Relaxed structures: F-43m CdS(110) on P21/c As2S3(010)

6 cells of CdS(110) on 3 of As2S3(010), with [1-10] along [201]; the film is strained by +2.8% and −2.2% in the plane and −0.6% along its normal. The learned potential PET-MAD placed the film on the substrate, for up to three pairs of terminations. DFT then relaxed up to 6 Å on each side of the interface, with the rest of the substrate held and the rest of the film rigid, and the same atoms of each slab alone.

The interface (48 As, 66 Cd and 138 S atoms), relaxed in r2SCAN+rVV10:
252
Lattice="-4.3462 11.4716 0 -12.7733 0 0 0 0 53.76" pbc="T T F"
S -12.666 9.723 6.596
S -8.408 9.723 6.596
S -4.15 9.723 6.596
S -12.615 4.653 6.691
S -8.357 4.653 6.691
S -4.099 4.653 6.691
As -15.433 11.314 7.273
As -11.175 11.314 7.273
As -6.918 11.314 7.273
As -11.111 3.079 7.373
As -6.853 3.079 7.373
As -2.595 3.079 7.373
S -14.562 7.175 7.596
S -10.304 7.175 7.596
S -6.046 7.175 7.596
S -12.396 1.438 8.318
S -8.138 1.438 8.318
S -3.88 1.438 8.318
As -13.261 5.612 8.633
As -9.003 5.612 8.633
As -4.746 5.612 8.633
As -13.281 8.818 8.574
As -9.024 8.818 8.574
As -4.766 8.818 8.574
S -14.801 10.385 9.221
S -10.543 10.385 9.221
S -6.286 10.385 9.221
S -10.49 4.006 9.347
S -6.232 4.006 9.347
S -1.974 4.006 9.347
S -15.007 7.484 11.404
S -10.749 7.484 11.404
S -6.491 7.484 11.404
S -10.694 1.14 11.584
S -6.436 1.14 11.584
S -2.178 1.14 11.584
As -12.223 5.888 12.134
As -7.965 5.888 12.134
As -3.707 5.888 12.134
As -12.203 2.692 12.258
As -7.945 2.692 12.258
As -3.688 2.692 12.258
S -13.105 10.07 12.401
S -8.847 10.07 12.401
S -4.589 10.07 12.401
S -10.932 4.334 13.237
S -6.674 4.334 13.237
S -2.416 4.334 13.237
As -14.376 8.428 13.38
As -10.119 8.428 13.38
As -5.861 8.428 13.38
As -10.05 0.152 13.504
As -5.792 0.152 13.504
As -1.534 0.152 13.504
S -12.867 6.875 14.054
S -8.609 6.875 14.054
S -4.351 6.875 14.054
S -12.834 1.748 14.234
S -8.576 1.748 14.234
S -4.318 1.748 14.234
S -12.802 9.724 16.209
S -8.544 9.724 16.209
S -4.286 9.724 16.209
S -12.768 4.596 16.388
S -8.511 4.596 16.388
S -4.253 4.596 16.388
As -15.585 11.32 16.939
As -11.328 11.32 16.939
As -7.07 11.32 16.939
As -11.259 3.043 17.062
As -7.001 3.043 17.062
As -2.743 3.043 17.062
S -14.703 7.137 17.206
S -10.446 7.137 17.206
S -6.188 7.137 17.206
S -12.53 1.402 18.041
S -8.273 1.402 18.041
S -4.015 1.402 18.041
As -13.432 8.779 18.185
As -9.174 8.779 18.185
As -4.916 8.779 18.185
As -13.412 5.584 18.309
As -9.154 5.584 18.309
As -4.897 5.584 18.309
S -14.941 10.332 18.859
S -10.684 10.332 18.859
S -6.426 10.332 18.859
S -10.628 3.988 19.039
S -6.371 3.988 19.039
S -2.113 3.988 19.039
S -10.922 7.515 21.079
S -6.669 7.575 21.065
S -10.77 1.037 21.155
S -6.583 1.113 21.193
S -15.22 7.49 21.24
S -2.439 1.138 21.372
As -12.255 2.644 21.716
As -8.115 5.92 21.709
As -8.104 2.693 21.756
As -12.346 5.871 21.77
As -3.947 5.898 21.925
As -3.942 2.697 22.036
S -13.242 9.983 22.188
S -9.035 10.082 22.222
S -4.766 10.12 22.171
S -11.007 4.295 22.739
S -6.851 4.336 22.779
S -2.665 4.339 23
As -10.31 8.4 23.106
As -6.103 8.497 23.071
As -10.18 0.176 23.159
As -6.098 0.179 23.194
As -14.484 8.348 23.202
As -1.635 0.253 23.29
S -12.867 1.87 23.747
S -8.793 6.787 23.683
S -8.741 1.821 23.761
S -12.965 6.742 23.777
S -4.672 6.909 23.822
S -4.641 1.763 24.008
S -4.335 10.005 26.228
S -8.491 4.238 26.294
S -7.048 0.369 26.399
S -2.81 6.158 26.383
S -9.923 8.149 26.382
S -1.542 2.33 26.477
Cd -6.574 2.77 26.74
Cd -12.352 0.901 26.84
Cd -8.053 6.592 26.811
Cd -13.713 4.674 26.889
Cd -15.236 8.538 26.857
Cd -9.471 10.478 27.029
Cd -9.773 3.821 28.396
Cd -4.171 5.735 28.435
Cd -11.313 7.66 28.416
Cd -5.579 9.569 28.384
Cd -8.412 0.013 28.471
S -10.546 1.397 28.494
S -4.911 3.317 28.536
S -11.921 5.21 28.526
S -6.298 7.144 28.508
S -13.448 9.047 28.524
Cd -2.782 1.952 28.592
S -7.696 10.958 28.653
S -8.44 4.275 30.547
S -9.894 8.066 30.534
S -4.214 9.992 30.529
S -6.984 0.442 30.556
Cd -11.939 0.959 30.587
S -1.279 2.373 30.602
Cd -6.316 2.894 30.607
Cd -13.38 4.816 30.583
S -2.764 6.162 30.55
Cd -7.73 6.716 30.578
Cd -14.858 8.603 30.605
Cd -9.222 10.497 30.643
Cd -8.375 0.013 32.627
S -10.509 1.396 32.626
Cd -2.712 1.925 32.627
S -4.847 3.308 32.626
Cd -9.823 3.837 32.627
S -11.958 5.22 32.626
Cd -4.161 5.749 32.627
S -6.295 7.132 32.626
Cd -11.272 7.661 32.627
S -13.406 9.044 32.626
Cd -5.61 9.573 32.627
S -7.744 10.956 32.626
S -6.954 0.44 34.686
Cd -11.93 0.969 34.687
S -1.291 2.352 34.686
Cd -6.268 2.881 34.687
S -8.402 4.264 34.686
Cd -13.379 4.793 34.687
S -2.74 6.176 34.686
Cd -7.717 6.705 34.687
S -9.851 8.088 34.686
Cd -14.828 8.617 34.687
S -4.189 10 34.686
Cd -9.165 10.529 34.687
Cd -8.375 0.013 36.747
S -10.509 1.396 36.746
Cd -2.712 1.925 36.747
S -4.847 3.308 36.746
Cd -9.823 3.837 36.747
S -11.958 5.22 36.746
Cd -4.161 5.749 36.747
S -6.295 7.132 36.746
Cd -11.272 7.661 36.747
S -13.406 9.044 36.746
Cd -5.61 9.573 36.747
S -7.744 10.956 36.746
S -6.954 0.44 38.807
Cd -11.93 0.969 38.807
S -1.291 2.352 38.807
Cd -6.268 2.881 38.807
S -8.402 4.264 38.807
Cd -13.379 4.793 38.807
S -2.74 6.176 38.807
Cd -7.717 6.705 38.807
S -9.851 8.088 38.807
Cd -14.828 8.617 38.807
S -4.189 10 38.807
Cd -9.165 10.529 38.807
Cd -8.375 0.013 40.867
S -10.509 1.396 40.867
Cd -2.712 1.925 40.867
S -4.847 3.308 40.867
Cd -9.823 3.837 40.867
S -11.958 5.22 40.867
Cd -4.161 5.749 40.867
S -6.295 7.132 40.867
Cd -11.272 7.661 40.867
S -13.406 9.044 40.867
Cd -5.61 9.573 40.867
S -7.744 10.956 40.867
Cd -11.977 0.96 42.864
Cd -6.315 2.872 42.864
Cd -13.426 4.784 42.864
Cd -7.764 6.696 42.864
Cd -14.875 8.608 42.864
Cd -9.213 10.52 42.864
S -6.996 0.429 42.957
S -1.334 2.341 42.957
S -8.445 4.253 42.957
S -2.783 6.165 42.957
S -9.893 8.077 42.957
S -4.231 9.989 42.957
S -10.529 1.385 44.919
S -4.867 3.296 44.919
S -11.977 5.208 44.919
S -6.315 7.12 44.919
S -13.426 9.032 44.919
S -7.764 10.944 44.919
Cd -2.739 1.905 45.092
Cd -9.85 3.817 45.092
Cd -4.188 5.728 45.092
Cd -11.299 7.64 45.092
Cd -5.636 9.552 45.092
Cd -12.747 11.464 45.092
Cd -12.36 0.859 46.509
Cd -6.698 2.771 46.509
Cd -13.809 4.683 46.509
Cd -8.146 6.595 46.509
Cd -15.257 8.507 46.509
Cd -9.595 10.418 46.509
S -7.079 0.433 47.171
S -1.417 2.345 47.171
S -8.528 4.257 47.171
S -2.866 6.169 47.171
S -9.977 8.081 47.171
S -4.314 9.993 47.171

The strained slab of F-43m CdS(110) alone (66 Cd and 66 S atoms), relaxed in r2SCAN+rVV10:
132
Lattice="-4.3462 11.4716 0 -12.7733 0 0 0 0 34.56" pbc="T T F"
S -7.063 0.446 6.856
S -1.401 2.358 6.856
S -8.512 4.27 6.856
S -2.849 6.182 6.856
S -9.96 8.094 6.856
S -4.298 10.006 6.856
Cd -12.346 0.872 7.517
Cd -6.683 2.784 7.517
Cd -13.794 4.696 7.517
Cd -8.132 6.608 7.517
Cd -15.243 8.52 7.517
Cd -9.581 10.432 7.517
Cd -8.389 0.01 8.935
Cd -2.727 1.922 8.935
Cd -9.838 3.834 8.935
Cd -4.175 5.746 8.935
Cd -11.286 7.658 8.935
Cd -5.624 9.57 8.935
S -10.517 1.401 9.11
S -4.854 3.313 9.11
S -11.965 5.225 9.11
S -6.303 7.137 9.11
S -13.414 9.049 9.11
S -7.752 10.961 9.11
S -6.985 0.441 11.071
S -1.322 2.353 11.071
S -8.433 4.265 11.071
S -2.771 6.176 11.071
S -9.882 8.088 11.071
S -4.22 10 11.071
Cd -11.968 0.971 11.161
Cd -6.306 2.883 11.161
Cd -13.417 4.795 11.161
Cd -7.754 6.706 11.161
Cd -14.865 8.618 11.161
Cd -9.203 10.53 11.161
Cd -8.363 0.016 13.16
S -10.498 1.399 13.159
Cd -2.701 1.928 13.16
S -4.835 3.311 13.159
Cd -9.812 3.84 13.16
S -11.947 5.223 13.159
Cd -4.15 5.752 13.16
S -6.284 7.135 13.159
Cd -11.261 7.664 13.16
S -13.395 9.047 13.159
Cd -5.599 9.575 13.16
S -7.733 10.959 13.159
S -6.942 0.443 15.22
Cd -11.919 0.972 15.22
S -1.28 2.355 15.22
Cd -6.257 2.884 15.22
S -8.391 4.267 15.22
Cd -13.368 4.796 15.22
S -2.729 6.179 15.22
Cd -7.705 6.707 15.22
S -9.84 8.091 15.22
Cd -14.816 8.619 15.22
S -4.178 10.003 15.22
Cd -9.154 10.531 15.22
Cd -8.363 0.016 17.28
S -10.498 1.399 17.28
Cd -2.701 1.928 17.28
S -4.835 3.311 17.28
Cd -9.812 3.84 17.28
S -11.947 5.223 17.28
Cd -4.15 5.752 17.28
S -6.284 7.135 17.28
Cd -11.261 7.664 17.28
S -13.395 9.047 17.28
Cd -5.599 9.575 17.28
S -7.733 10.959 17.28
S -6.942 0.443 19.34
Cd -11.919 0.972 19.34
S -1.28 2.355 19.34
Cd -6.257 2.884 19.34
S -8.391 4.267 19.34
Cd -13.368 4.796 19.34
S -2.729 6.179 19.34
Cd -7.705 6.707 19.34
S -9.84 8.091 19.34
Cd -14.816 8.619 19.34
S -4.178 10.003 19.34
Cd -9.154 10.531 19.34
Cd -8.363 0.016 21.401
S -10.498 1.399 21.4
Cd -2.701 1.928 21.401
S -4.835 3.311 21.4
Cd -9.812 3.84 21.401
S -11.947 5.223 21.4
Cd -4.15 5.752 21.401
S -6.284 7.135 21.4
Cd -11.261 7.664 21.401
S -13.395 9.047 21.4
Cd -5.599 9.575 21.401
S -7.733 10.959 21.4
Cd -11.966 0.963 23.397
Cd -6.304 2.875 23.397
Cd -13.415 4.787 23.397
Cd -7.753 6.699 23.397
Cd -14.864 8.611 23.397
Cd -9.201 10.523 23.397
S -6.985 0.432 23.49
S -1.323 2.344 23.49
S -8.434 4.256 23.49
S -2.771 6.168 23.49
S -9.882 8.08 23.49
S -4.22 9.991 23.49
S -10.518 1.387 25.452
S -4.855 3.299 25.452
S -11.966 5.211 25.452
S -6.304 7.123 25.452
S -13.415 9.035 25.452
S -7.753 10.947 25.452
Cd -2.728 1.907 25.625
Cd -9.839 3.819 25.625
Cd -4.176 5.731 25.625
Cd -11.287 7.643 25.625
Cd -5.625 9.555 25.625
Cd -12.736 11.467 25.625
Cd -12.349 0.862 27.042
Cd -6.687 2.774 27.042
Cd -13.797 4.686 27.042
Cd -8.135 6.598 27.042
Cd -15.246 8.509 27.042
Cd -9.584 10.421 27.042
S -7.068 0.436 27.704
S -1.406 2.348 27.704
S -8.517 4.26 27.704
S -2.854 6.172 27.704
S -9.966 8.084 27.704
S -4.303 9.996 27.704
